Relaxed point defects in CaLaAlO4 (C2/m)

Each is one defect in a periodic cell, named by the atoms that it adds and removes. Nearby atoms may have rearranged, and its site needn't be the most stable one. Unless it was free, the lattice is the bulk crystal's, which may come from another functional.

La in place of one Ca atom (Al12Ca11La13O48, charge +1), loosely relaxed in r2SCAN:
84
Lattice="4.2188 -5.6072 7.1465 4.2188 5.6072 7.1465 -8.5015 -5.6072 7.1274" pbc="T T T"
O -1.082 -1.873 3.568
O 0.844 -0.002 4.077
La -3.263 -1.879 4.888
O -1.557 -3.741 5.372
O -1.562 -0.003 5.374
Ca 0.039 -1.858 5.879
O -4.06 -3.785 6.521
O 2.312 -1.871 6.482
O 2.311 1.865 6.487
O -2.109 -5.61 7.141
Al -2.086 -3.732 7.139
O 4.211 -3.74 7.141
O -2.147 -1.875 7.138
Al 4.213 -1.871 7.142
Al -2.137 -0.003 7.139
O 4.213 -0.003 7.145
Al 4.211 1.865 7.142
O 4.212 3.734 7.14
O -6.622 -5.608 7.761
O -0.23 -3.734 7.791
O -0.239 -0.003 7.788
La -4.342 -5.61 8.373
Ca 2.042 -3.724 8.386
Ca -4.322 -1.838 8.389
Ca 2.044 -0.004 8.39
Ca 2.042 3.72 8.388
O 3.624 -5.609 8.907
O -2.702 -3.746 8.907
O 3.623 -1.872 8.908
O 3.625 1.866 8.908
La -0.968 -5.61 9.407
La 5.304 -3.72 9.415
La -1.009 -1.859 9.398
La 5.341 -0.009 9.395
La 5.303 3.719 9.411
O -5.132 -7.44 10.154
O 1.224 -5.611 10.227
O -5.131 -3.783 10.152
O 1.222 -1.862 10.215
O 1.223 1.857 10.211
Al -3.186 -7.486 10.722
O -3.193 -5.61 10.701
Al 3.14 -5.61 10.715
Al -3.187 -3.734 10.723
O 3.135 -3.74 10.714
O -3.22 -1.875 10.7
Al 3.143 -1.871 10.714
O 3.155 -0.003 10.717
Al 3.142 1.865 10.714
O -1.288 -7.488 11.229
O -1.287 -3.731 11.23
O 5.07 -1.879 11.217
O -1.29 -0.001 11.212
O 5.071 1.875 11.213
La -5.413 -9.35 12.008
La -5.423 -5.606 12.038
La 0.956 -3.737 12.036
La -5.415 -1.874 12.007
La 0.963 0.002 12.003
O -3.712 -7.476 12.499
O -3.711 -3.744 12.5
O 2.661 -1.871 12.518
O -3.706 -0.003 12.501
Ca -2.127 -9.336 12.999
Ca -2.109 -5.61 13.048
Ca 4.258 -3.758 13.024
Ca -2.128 -1.89 13.003
Ca 4.266 -0.004 13.014
O 0.172 -5.611 13.64
O 6.534 -0.005 13.621
O 0.16 -1.828 13.665
O 2.073 -3.737 14.285
Al 2.133 -1.881 14.286
Al 8.407 -0.003 14.28
O -2.386 -7.48 14.919
O -2.387 -3.74 14.923
O 3.989 -1.878 14.937
Ca -0.101 -3.774 15.534
O 1.499 -5.61 16.05
O 1.516 -1.867 16.053
La 3.21 -3.753 16.547
O -0.918 -5.611 17.326
O 0.995 -3.737 17.844
Al 1.002 -5.61 17.85

Al in place of one O atom (Al13Ca12La12O47, charge +1), loosely relaxed in r2SCAN:
84
Lattice="4.2188 -5.6072 7.1465 4.2188 5.6072 7.1465 -8.5015 -5.6072 7.1274" pbc="T T T"
O -1.07 -1.881 3.557
Al -1.066 0.004 3.59
O 0.853 -0.047 4.013
La -3.177 -1.811 4.871
O -1.491 -3.754 5.385
O -1.5 -0.005 5.394
Ca 0.066 -1.925 5.897
O -3.892 -3.45 6.422
O 2.366 -2.011 6.54
O 2.255 1.761 6.489
Al -6.555 -5.328 6.875
Al -2.122 -3.699 7.135
O -2.222 -5.6 7.153
O -2.021 -1.831 7.17
Al -2.092 0.01 7.166
O 4.162 -0.02 7.177
Al 4.094 1.826 7.155
O 3.949 3.677 7.202
O -0.24 -3.774 7.801
O -0.219 0.032 7.848
Ca -4.264 -1.829 8.381
Ca -4.206 -5.655 8.479
Ca 1.967 -3.673 8.48
Ca 2.027 -0.034 8.455
Ca 1.948 3.606 8.53
O 3.474 -5.567 8.923
O -2.731 -3.727 8.9
O 3.668 -1.948 8.909
O 3.611 1.815 8.939
La -0.998 -5.595 9.406
La -1.001 -1.867 9.406
La 5.346 -0.015 9.427
La 5.292 3.681 9.408
La 5.316 -3.749 9.457
O -5.133 -7.536 10.184
O -5.16 -3.757 10.194
O 1.251 -1.922 10.175
O 1.225 1.876 10.226
O 1.208 -5.568 10.255
Al -3.237 -7.467 10.681
O -3.254 -5.605 10.672
Al -3.26 -3.751 10.672
O -3.23 -1.893 10.707
Al 3.139 -1.872 10.74
Al -3.151 -0.018 10.75
O 3.14 -0.027 10.709
Al 3.142 1.827 10.74
O 3.182 -3.739 10.774
O -1.25 -0.08 11.063
O -1.262 -7.368 11.166
O 5.074 -1.875 11.222
O 5.098 1.864 11.201
O -1.328 -3.773 11.278
La -5.375 -9.345 12
La -5.442 -5.627 12.014
La 0.981 -3.75 12.038
La -5.431 -1.917 11.979
La 0.845 0.024 12.104
O -3.723 -7.391 12.5
O -3.768 -3.767 12.508
O 2.647 -1.846 12.531
O -3.559 -0.202 12.677
Ca -1.844 -8.625 12.947
Ca -2.047 -2.225 12.922
Ca -2.123 -5.498 13.041
Ca 4.213 0.002 13.036
Ca 4.241 -3.741 13.063
O 0.189 -5.599 13.63
O 0.174 -1.987 13.631
O 6.469 0.09 13.554
O -3.978 -9.482 14.232
Al -4.269 -7.476 14.284
O 2.124 -3.744 14.292
Al 2.086 -1.88 14.288
Al 8.051 -0.113 14.343
O -2.349 -7.366 14.898
O -2.412 -3.739 14.878
O 3.966 -1.836 14.943
Ca -0.089 -3.733 15.502
O 1.444 -5.579 16.053
O 1.48 -1.908 16.052
La 3.202 -3.756 16.563
O -0.89 -5.59 17.477
O 1.08 -3.744 17.986

Al in place of one O atom (Al13Ca12La12O47, charge +3), loosely relaxed in r2SCAN:
84
Lattice="4.2188 -5.6072 7.1465 4.2188 5.6072 7.1465 -8.5015 -5.6072 7.1274" pbc="T T T"
O -0.47 0 1.75
O -1.065 -1.868 3.561
Al -1.031 0 3.569
O 0.851 0.001 4.046
La -3.206 -1.836 4.886
O -1.522 -3.733 5.39
O -1.53 0 5.382
Ca 0.039 -1.867 5.917
O -4.036 -3.675 6.464
O 2.289 -1.923 6.509
O 2.288 1.923 6.509
O -2.151 -5.607 7.142
Al 4.101 -1.845 7.148
Al 4.1 1.846 7.147
Al -2.119 -3.717 7.15
O -2.12 -1.855 7.164
Al -2.105 0 7.171
O 4.117 0 7.171
O -0.253 -3.72 7.837
O -0.236 0 7.84
Ca -4.182 -5.606 8.424
Ca -4.29 -1.838 8.393
Ca 1.986 -3.674 8.46
Ca 2.01 0.001 8.461
Ca 1.985 3.674 8.46
O -2.725 -3.719 8.903
O 3.621 -1.877 8.922
O 3.621 1.877 8.921
O -2.658 0 8.988
La -0.987 -5.608 9.421
La 5.309 -3.673 9.427
La -1.009 -1.9 9.413
La 5.342 0.001 9.387
La 5.308 3.672 9.428
O -5.159 -7.496 10.148
O -5.158 -3.717 10.147
O 1.281 -5.608 10.165
O 1.223 -1.856 10.232
O 1.223 1.855 10.234
O -3.272 -5.607 10.64
Al -3.274 -7.449 10.659
Al -3.273 -3.765 10.659
O 3.154 -3.739 10.707
Al 3.161 -1.868 10.732
O 3.176 0 10.738
Al 3.162 1.868 10.731
O -3.193 -1.885 10.77
O -1.296 -7.381 11.248
O -1.295 -3.833 11.248
O 5.088 -1.898 11.181
O 5.089 1.898 11.182
O -1.379 0.001 11.554
La -5.426 -9.302 11.987
La -5.461 -5.606 11.992
La 1.013 -3.772 12.031
La -5.425 -1.915 11.99
La 1.03 -0.003 12.043
O -3.783 -7.388 12.488
O -3.783 -3.827 12.488
O 2.696 -1.874 12.536
O -3.682 0.001 12.601
Ca -1.997 -8.645 13.009
Ca -2.139 -5.608 13.032
Ca -1.998 -2.57 13.008
Ca 4.243 -0.002 13.049
Ca 4.256 -3.74 13.063
Al -2.009 0 13.235
O 0.18 -1.934 13.611
O 6.465 -0.001 13.622
O 0.187 -5.605 13.687
O -4.25 -9.361 14.271
O 2.097 -3.753 14.309
O -4.248 -1.854 14.271
Al 2.099 -1.89 14.295
Al 8.132 0 14.269
O -2.381 -7.399 14.895
O -2.38 -3.815 14.894
O 3.964 -1.887 14.983
Ca -0.072 -3.768 15.543
O 1.492 -1.887 16.049
La 3.21 -3.707 16.557
O -0.894 -5.61 17.402
Al 0.952 -5.607 17.86
O 1.027 -3.722 17.917

Al in place of one O atom (Al13Ca12La12O47, charge +5), loosely relaxed in r2SCAN:
84
Lattice="4.2188 -5.6072 7.1465 4.2188 5.6072 7.1465 -8.5015 -5.6072 7.1274" pbc="T T T"
O -0.383 0 1.735
O -1.082 -1.858 3.559
Al -1.033 0 3.573
O 0.821 0.002 4.095
La -3.234 -1.829 4.868
O -1.597 -3.72 5.41
O -1.574 0 5.385
Ca 0.037 -1.795 5.9
O -4.67 -4.253 6.469
O 2.253 -1.889 6.565
O 2.253 1.888 6.566
O -2.063 -5.607 7.145
O -2.227 -1.92 7.136
Al -1.867 -3.741 7.221
Al 4.061 -1.817 7.162
O 4.103 0 7.194
Al 4.06 1.816 7.162
O -0.16 -3.717 7.827
O -0.317 -0.001 7.816
Ca -4.12 -5.608 8.422
Ca -4.316 -1.868 8.44
Ca 1.985 0 8.421
Ca 2.031 -3.649 8.46
Ca 2.031 3.65 8.459
O -2.699 -3.722 8.87
O 3.642 -1.868 8.947
O 3.644 1.868 8.947
La 5.304 -3.647 9.444
La -1.007 -1.854 9.436
La 5.35 -0.004 9.378
La 5.304 3.653 9.441
La -0.97 -5.607 9.5
O -5.148 -7.5 10.09
O -5.148 -3.72 10.087
O 1.282 -5.608 10.197
O 1.252 -1.842 10.227
O 1.253 1.84 10.227
Al -3.273 -7.444 10.649
O -3.247 -5.608 10.629
Al -3.273 -3.771 10.649
O 3.135 -3.748 10.707
Al 3.173 -1.891 10.736
Al 3.173 1.892 10.736
O -3.214 -1.868 10.808
O 3.255 0 10.772
O 5.052 -1.938 11.243
O -1.217 0.001 11.17
O 5.053 1.939 11.242
O -1.325 -7.42 11.265
O -1.325 -3.794 11.264
La 1.196 0 11.943
La -5.47 -9.27 12
La -5.473 -5.606 11.979
La 0.982 -3.778 12.017
La -5.473 -1.947 11.998
O -3.866 -7.352 12.468
O -3.867 -3.863 12.468
O 2.621 -1.887 12.557
O -3.105 -0.001 12.935
Al -1.348 0 12.944
Ca -2.272 -8.739 13.014
Ca 4.256 -3.812 13.047
Ca -2.272 -2.477 13.014
Ca 4.356 0.001 13.014
Ca -2.139 -5.607 13.058
O 6.621 -0.001 13.498
O 0.175 -5.608 13.621
O -0.451 -1.355 13.613
Al 8.256 0 14.247
O -4.261 -9.334 14.265
Al 2.026 -5.607 14.302
O 1.992 -3.687 14.282
O -4.262 -1.881 14.265
Al 2.352 -1.866 14.368
O -2.385 -7.384 14.905
O -2.386 -3.83 14.907
O 4.06 -1.888 14.973
Ca -0.096 -3.739 15.586
O 1.52 -1.885 16.017
O 1.447 -5.607 16.082
La 3.213 -3.753 16.58
O -0.885 -5.607 17.591
Al 0.996 -5.608 17.854
O 1.006 -3.74 17.954

Al in place of one O atom (Al13Ca12La12O47, charge -1), relaxed in r2SCAN:
84
Lattice="4.2188 -5.6072 7.1465 4.2188 5.6072 7.1465 -8.5015 -5.6072 7.1274" pbc="T T T"
O -1.061 -1.879 3.578
Al -1.042 -0.002 3.564
O 0.848 0 4.006
La -3.216 -1.831 4.861
O -1.497 -3.754 5.389
O -1.498 -0.001 5.38
Ca 0.038 -1.88 5.864
O -3.901 -3.449 6.377
O 2.259 -1.822 6.494
O 2.259 1.818 6.493
Al -2.123 -3.704 7.126
Al 4.126 1.839 7.15
O -2.234 -5.608 7.16
Al 3.931 -5.609 7.166
O 4.046 -3.706 7.163
O -2.026 -1.84 7.161
Al 4.127 -1.842 7.15
Al -2.106 -0.001 7.161
O 4.139 -0.002 7.16
O 4.046 3.703 7.163
O -0.245 -3.784 7.811
O -0.222 -0.002 7.861
Ca -4.304 -1.897 8.342
Ca 1.999 -3.676 8.479
Ca 2.02 -0.002 8.451
Ca 2 3.673 8.479
Ca -4.189 -5.609 8.581
O 3.485 -5.608 8.907
O -2.738 -3.701 8.902
O 3.619 -1.845 8.928
O 3.62 1.84 8.928
La -0.995 -5.609 9.4
La 5.338 -3.7 9.363
La -1.005 -1.856 9.407
La 5.345 -0.001 9.417
La 5.337 3.699 9.365
O -5.134 -7.501 10.235
O 1.21 -5.609 10.217
O -5.133 -3.715 10.237
O 1.227 -1.904 10.213
O 1.228 1.899 10.212
Al -3.236 -7.475 10.703
O -3.218 -5.609 10.709
Al -3.236 -3.742 10.703
O 3.158 -3.731 10.726
Al 3.141 -1.847 10.738
O 3.129 -0.002 10.721
Al 3.141 1.844 10.737
O -3.182 -1.874 10.771
Al -3.156 -0.002 10.765
O -1.245 0 11.034
O -1.302 -7.423 11.219
O -1.3 -3.794 11.217
O 5.084 -1.836 11.227
O 5.084 1.831 11.226
La -5.408 -9.332 12.003
La -5.457 -5.609 12.003
La 1.002 -3.78 12.01
La -5.408 -1.884 12.005
La 0.799 -0.001 12.154
O -3.744 -7.427 12.517
O -3.743 -3.791 12.517
O 2.722 -1.857 12.536
O -3.516 -0.001 12.712
Ca -1.994 -8.921 12.948
Ca -1.992 -2.3 12.948
Ca 4.257 -3.729 13.013
Ca 4.221 -0.002 13.008
Ca -2.135 -5.61 13.064
O 0.319 -2.159 13.523
O 6.481 -0.001 13.545
O 0.201 -5.61 13.631
O 2.191 -3.77 14.308
Al 2.097 -1.906 14.273
Al -2.079 -0.002 14.25
O -2.396 -7.377 14.89
O -2.394 -3.841 14.89
O 3.975 -1.824 14.958
Ca -0.084 -3.714 15.492
O 1.426 -5.61 16.048
O 1.481 -1.907 16.049
La 3.215 -3.754 16.55
O -0.891 -5.609 17.505
O 1.036 -3.736 17.916

Al in place of one O atom (Al13Ca12La12O47, charge -3), loosely relaxed in r2SCAN:
84
Lattice="4.2188 -5.6072 7.1465 4.2188 5.6072 7.1465 -8.5015 -5.6072 7.1274" pbc="T T T"
O -1.089 -1.882 3.58
O 0.765 0 4.149
La -3.244 -1.855 4.881
O -1.477 -3.738 5.39
O -1.572 -0.001 5.379
Ca 0.042 -1.829 5.832
O -3.882 -3.534 6.366
O 2.252 -1.788 6.445
O 2.253 1.785 6.445
O -2.122 -5.609 7.138
Al 4.061 -5.607 7.145
Al -2.079 -3.697 7.125
O 4.012 -3.677 7.13
Al 4.134 -1.842 7.125
O 4.152 -0.001 7.113
Al 4.132 1.839 7.123
O 4.017 3.675 7.13
O -2.048 -1.841 7.154
Al -2.147 -0.002 7.154
Al -6.232 -5.604 7.641
O -0.229 -3.753 7.831
O -0.215 -0.002 7.823
Ca 2.037 -3.726 8.433
Ca -4.364 -1.936 8.39
Ca 2.038 -0.003 8.365
Ca 2.038 3.725 8.431
Ca -3.958 -5.611 8.6
O 3.459 -5.608 8.922
O -2.689 -3.695 8.913
O 3.57 -1.821 8.903
O 3.568 1.818 8.902
La -0.966 -5.609 9.419
La 5.376 -3.733 9.367
La -0.998 -1.85 9.409
La 5.332 -0.001 9.378
La 5.375 3.727 9.37
O 1.185 -5.609 10.236
O 1.206 -1.9 10.25
O -5.074 -7.679 10.293
O -5.075 -3.534 10.294
O 1.206 1.896 10.25
Al -3.204 -7.518 10.736
O -3.202 -5.609 10.737
Al 3.144 -5.609 10.713
Al -3.205 -3.699 10.736
O 3.13 -3.728 10.726
Al 3.137 -1.851 10.721
O -3.127 -1.847 10.741
O 3.067 -0.001 10.725
Al 3.136 1.849 10.721
O -1.249 0.002 11.135
O -1.294 -7.449 11.232
O -1.294 -3.767 11.231
O 5.051 -1.784 11.23
O 5.05 1.78 11.23
La -5.469 -5.608 11.887
La -5.429 -9.352 12.002
La 0.974 -3.755 12.029
La -5.427 -1.863 12.005
La 0.871 -0.001 12.125
O -3.706 -7.461 12.518
O -3.707 -3.759 12.518
O 2.74 -1.872 12.536
Ca -2.056 -9.155 12.966
Ca 4.26 -3.78 12.979
Ca -2.055 -2.071 12.972
Ca 4.253 -0.003 12.972
Ca -2.151 -5.611 13.076
O 0.336 -2.075 13.514
O 0.178 -5.609 13.651
O 6.443 -0.002 13.651
O 2.169 -3.769 14.3
Al 2.139 -1.913 14.271
O -2.418 -7.386 14.89
O -2.416 -3.831 14.889
O 3.989 -1.857 14.977
Ca -0.143 -3.681 15.539
O 1.49 -5.61 16.046
O 1.531 -1.916 16.059
La 3.222 -3.761 16.553
O -0.91 -5.612 17.258
Al 1.002 -5.608 17.852
O 1.09 -3.762 17.884
O 0.366 -5.605 19.597

Al in place of one O atom (Al13Ca12La12O47, charge +2, atomic moments summing to 0.5 μB), loosely relaxed in r2SCAN:
84
Lattice="4.2188 -5.6072 7.1465 4.2188 5.6072 7.1465 -8.5015 -5.6072 7.1274" pbc="T T T"
O -0.494 -0.004 1.748
O -1.057 -1.872 3.547
Al -1.019 0 3.557
O 0.854 -0.005 4.021
La -3.173 -1.829 4.871
O -1.483 -3.726 5.39
O -1.515 -0.001 5.38
Ca 0.046 -1.865 5.903
O -3.94 -3.602 6.431
O 2.28 -1.869 6.483
O 2.271 1.859 6.487
O -2.161 -5.609 7.139
Al -2.121 -3.705 7.141
Al 4.093 -1.847 7.135
Al 4.089 1.843 7.132
O 4.102 3.728 7.149
O 4.123 -3.745 7.152
O -2.085 -1.84 7.173
Al -2.076 -0.001 7.186
O 4.143 -0.001 7.159
O -0.254 -3.716 7.847
O -0.219 0.004 7.843
Ca -4.205 -5.62 8.429
Ca -4.272 -1.815 8.416
Ca 2.013 -0.001 8.447
Ca 1.983 -3.677 8.463
Ca 1.98 3.668 8.466
O -2.73 -3.719 8.899
O 3.604 -1.86 8.911
O 3.611 1.853 8.914
O -2.622 0.002 9.021
La -0.984 -5.607 9.41
La 5.327 -3.683 9.36
La -1.006 -1.905 9.418
La 5.342 -0.007 9.392
La 5.326 3.681 9.353
O -5.157 -3.736 10.146
O -5.147 -7.512 10.162
O 1.285 -5.605 10.158
O 1.22 -1.862 10.242
O 1.222 1.854 10.243
O -3.265 -5.61 10.643
Al -3.262 -7.458 10.665
Al -3.277 -3.765 10.657
O 3.16 -3.739 10.694
Al 3.168 -1.867 10.727
O 3.165 -0.003 10.742
Al 3.171 1.86 10.73
O -3.202 -1.892 10.76
Al -3.231 -0.006 10.772
O -1.261 -7.365 11.202
O -1.282 -3.833 11.237
O 5.092 -1.902 11.152
O 5.099 1.898 11.153
O -1.425 -0.066 11.689
La -5.419 -9.303 11.985
La -5.467 -5.608 11.986
La 1.029 -3.774 12.026
La -5.439 -1.925 11.973
La 0.991 -0.003 12.064
O -3.759 -7.392 12.492
O -3.771 -3.811 12.484
O 2.726 -1.885 12.536
O -3.775 -0.024 12.618
Ca -1.9 -8.591 13.016
Ca -2.149 -5.572 13.037
Ca 4.259 -3.752 13.046
Ca -1.969 -2.496 12.978
Ca 4.214 0 13.037
Al -2.117 0.066 13.436
O 0.258 -1.99 13.584
O 6.393 -0.005 13.632
O 0.195 -5.613 13.712
O 2.125 -3.767 14.316
Al 2.094 -1.903 14.288
Al 8.057 -0.013 14.268
O -2.382 -7.396 14.915
O -2.385 -3.804 14.881
O 3.961 -1.894 14.993
Ca -0.066 -3.777 15.541
O 1.483 -1.897 16.046
La 3.214 -3.701 16.563
O -0.874 -5.596 17.38
O 1.058 -3.728 17.94

Al in place of one O atom (Al13Ca12La12O47, charge +4, atomic moments summing to 0.3 μB), loosely relaxed in r2SCAN:
84
Lattice="4.2188 -5.6072 7.1465 4.2188 5.6072 7.1465 -8.5015 -5.6072 7.1274" pbc="T T T"
O -0.52 0 1.73
O -1.082 -1.858 3.576
Al -1.055 0 3.573
O 0.819 -0.002 4.067
La -3.245 -1.835 4.881
O -1.586 -3.717 5.414
O -1.564 0 5.398
Ca 0.038 -1.806 5.898
O -4.604 -4.225 6.366
O 2.255 -1.885 6.56
O 2.257 1.885 6.56
O -2.057 -5.607 7.147
O -2.221 -1.92 7.145
Al -1.876 -3.749 7.223
Al 4.061 -1.821 7.164
O 4.101 0 7.205
Al 4.062 1.821 7.165
O -0.163 -3.72 7.836
O -0.309 0.002 7.827
Ca -4.186 -5.608 8.411
Ca 1.987 0.001 8.434
Ca 2.04 -3.675 8.463
Ca -4.31 -1.844 8.471
Ca 2.04 3.675 8.464
O -2.712 -3.727 8.869
O 3.646 -1.883 8.944
O 3.647 1.883 8.945
La 5.323 -3.696 9.412
La -1.008 -1.854 9.446
La 5.351 0 9.383
La 5.323 3.696 9.408
La -0.994 -5.608 9.502
O -5.148 -7.534 10.127
O -5.147 -3.684 10.125
O 1.242 -5.608 10.247
O 1.25 -1.854 10.224
O 1.252 1.852 10.224
O -3.28 -5.608 10.623
Al -3.281 -7.445 10.651
Al -3.281 -3.77 10.651
O 3.136 -3.75 10.721
Al 3.18 -1.895 10.735
Al 3.181 1.895 10.736
O -3.2 -1.883 10.793
Al -3.195 0 10.75
O 3.249 0 10.753
O -1.217 0 11.19
O -1.332 -7.403 11.268
O -1.332 -3.81 11.268
O 5.055 -1.923 11.252
O 5.056 1.926 11.254
La -5.46 -9.285 12
La -5.476 -5.608 11.989
La 0.976 -3.773 12.027
La -5.462 -1.93 11.995
La 1.176 -0.001 11.952
O -3.857 -7.345 12.479
O -3.857 -3.868 12.479
O 2.633 -1.89 12.56
O -3.181 0 12.773
Ca -2.26 -8.738 13.022
Ca 4.258 -3.802 13.04
Ca -2.261 -2.477 13.023
Al -1.39 0.001 13.008
Ca 4.356 0.001 13
Ca -2.136 -5.607 13.066
O -0.386 -1.381 13.512
O 6.637 -0.001 13.491
O 0.179 -5.607 13.643
Al 8.308 0 14.25
O -4.254 -9.332 14.254
Al 2.038 -5.608 14.31
O 1.999 -3.688 14.291
O -4.255 -1.883 14.253
Al 2.342 -1.858 14.369
O -2.371 -7.379 14.903
O -2.369 -3.837 14.904
O 4.055 -1.888 14.98
Ca -0.091 -3.763 15.617
O 1.507 -1.88 16.016
O 1.467 -5.607 16.097
La 3.212 -3.751 16.595
O -0.874 -5.606 17.553
O 1.017 -3.725 17.939

Al in place of one O atom (Al13Ca12La12O47, charge -2, atomic moments summing to 0.4 μB), loosely relaxed in r2SCAN:
84
Lattice="4.2188 -5.6072 7.1465 4.2188 5.6072 7.1465 -8.5015 -5.6072 7.1274" pbc="T T T"
O -1.08 -1.882 3.579
O 0.778 0.001 4.129
La -3.245 -1.86 4.896
O -1.491 -3.738 5.391
O -1.564 -0.002 5.382
Ca 0.043 -1.834 5.844
O -3.911 -3.55 6.408
O 2.267 -1.796 6.448
O 2.264 1.781 6.444
O -2.119 -5.609 7.141
Al -2.081 -3.699 7.133
O 4.046 -3.691 7.129
Al 4.148 -1.85 7.124
O 4.181 -0.002 7.117
Al 4.141 1.846 7.122
O 4.029 3.685 7.127
O -2.052 -1.844 7.157
Al -2.13 -0.002 7.156
Al -6.253 -5.603 7.632
O -0.227 -3.751 7.829
O -0.21 -0.002 7.818
Ca 2.033 -3.722 8.425
Ca -4.344 -1.888 8.392
Ca 2.041 -0.003 8.368
Ca 2.031 3.719 8.43
Ca -3.936 -5.609 8.597
O 3.456 -5.608 8.92
O -2.681 -3.7 8.92
O 3.574 -1.829 8.901
O 3.57 1.824 8.899
La -0.952 -5.609 9.421
La 5.342 -3.726 9.39
La -0.993 -1.846 9.409
La 5.326 0.002 9.379
La 5.343 3.726 9.387
O -5.081 -7.655 10.267
O 1.186 -5.61 10.256
O -5.084 -3.56 10.272
O 1.208 -1.895 10.252
O 1.208 1.893 10.253
Al -3.207 -7.515 10.728
O -3.194 -5.608 10.738
Al 3.136 -5.609 10.717
Al -3.208 -3.702 10.729
O 3.137 -3.728 10.725
Al 3.129 -1.851 10.722
O -3.139 -1.85 10.733
O 3.083 -0.002 10.729
Al 3.13 1.848 10.722
O -1.293 -7.463 11.244
O -1.292 -3.755 11.243
O 5.05 -1.811 11.215
O -1.26 0 11.151
O 5.05 1.807 11.213
La -5.457 -5.61 11.905
La -5.43 -9.346 11.989
La 0.974 -3.75 12.042
La -5.431 -1.869 11.992
La 0.873 -0.002 12.123
O -3.707 -7.464 12.512
O -3.707 -3.754 12.513
O 2.724 -1.872 12.537
Ca -2.057 -9.154 12.929
Ca -2.059 -2.065 12.929
Ca 4.26 -3.777 12.992
Ca 4.243 -0.002 12.988
Ca -2.14 -5.609 13.061
O 0.305 -2.06 13.557
O 6.436 0.005 13.647
O 0.178 -5.609 13.661
O 2.165 -3.767 14.303
Al 2.137 -1.912 14.28
Al 8.251 -0.004 14.279
O -2.41 -7.435 14.895
O -2.413 -3.779 14.894
O 3.992 -1.859 14.973
Ca -0.126 -3.721 15.54
O 1.496 -5.609 16.047
O 1.541 -1.91 16.066
La 3.226 -3.764 16.554
O -0.912 -5.61 17.23
Al 1.001 -5.608 17.849
O 1.079 -3.76 17.879
O 0.34 -5.608 19.581

Al in place of one Ca atom (Al13Ca11La12O48, charge +1), loosely relaxed in r2SCAN:
84
Lattice="4.2188 -5.6072 7.1465 4.2188 5.6072 7.1465 -8.5015 -5.6072 7.1274" pbc="T T T"
O -0.386 0.001 1.77
O -1.024 -1.867 3.592
Al -0.999 0.001 3.575
O 0.872 -0.001 4.144
La -3.267 -1.843 4.826
O -1.544 -3.798 5.378
O -1.567 0 5.365
Ca 0.037 -1.883 5.884
O -4.034 -3.566 6.25
O 2.348 -1.938 6.536
O 2.347 1.938 6.539
Al -2.265 -3.718 7.084
O -2.135 -1.872 7.148
Al -2.139 0 7.129
O -2.516 -5.607 7.213
O 4.201 0 7.185
O -0.354 -3.804 7.823
O -0.227 0 7.793
O -5.681 -5.605 8.217
Ca -4.325 -1.811 8.37
Ca 2.069 0 8.417
Ca 2.044 -3.688 8.451
Ca 2.043 3.69 8.451
Al -3.935 -5.607 8.592
O -3.039 -3.831 8.808
O 3.687 -1.906 8.929
O 3.688 1.907 8.929
La -0.95 -5.607 9.36
La 5.462 -3.747 9.429
La -1.016 -1.872 9.375
La 5.358 -0.002 9.437
La 5.461 3.751 9.426
O 1.314 -5.608 10.081
O 1.234 -1.918 10.156
O 1.233 1.917 10.157
O -5.19 -7.64 10.432
O -5.189 -3.573 10.43
O -3.446 -5.607 10.462
Al -3.267 -7.492 10.702
Al -3.267 -3.723 10.702
O 3.195 -3.739 10.738
O -3.149 -1.873 10.71
Al 3.179 -1.871 10.718
Al -3.184 0 10.721
O 3.122 0 10.664
Al 3.178 1.871 10.717
O -1.331 -7.37 11.065
O -1.33 -3.843 11.064
O -1.273 0.001 11.183
O 5.076 -1.823 11.264
O 5.076 1.825 11.262
La -5.399 -9.342 12.029
La 0.952 -3.762 11.972
La -5.401 -1.877 12.03
La 0.925 -0.002 11.976
La -5.418 -5.602 12.06
O -3.62 -7.419 12.535
O -3.618 -3.795 12.536
O 2.675 -1.809 12.525
O -3.633 0 12.578
Ca -2.069 -9.32 13.004
Ca 4.256 -3.725 13.03
Ca -2.069 -1.894 13.006
Ca 4.256 0.001 12.997
Ca -2.09 -5.608 13.09
O 0.184 -2.042 13.397
O 0.174 -5.606 13.635
O 6.487 0 13.734
Al 1.954 -1.889 14.23
O -4.161 -9.392 14.293
Al -4.237 -7.486 14.302
Al -4.238 -3.728 14.301
O 2.084 -3.734 14.294
O -4.161 -1.821 14.293
Al 8.234 0 14.251
O -2.351 -7.455 14.949
O -2.352 -3.76 14.951
O 3.864 -1.801 14.969
Ca -0.106 -3.795 15.518
O 1.495 -5.608 16.045
O 1.179 -1.776 15.955
La 3.202 -3.734 16.521
O -0.878 -5.608 17.387
O 1.069 -3.734 17.856
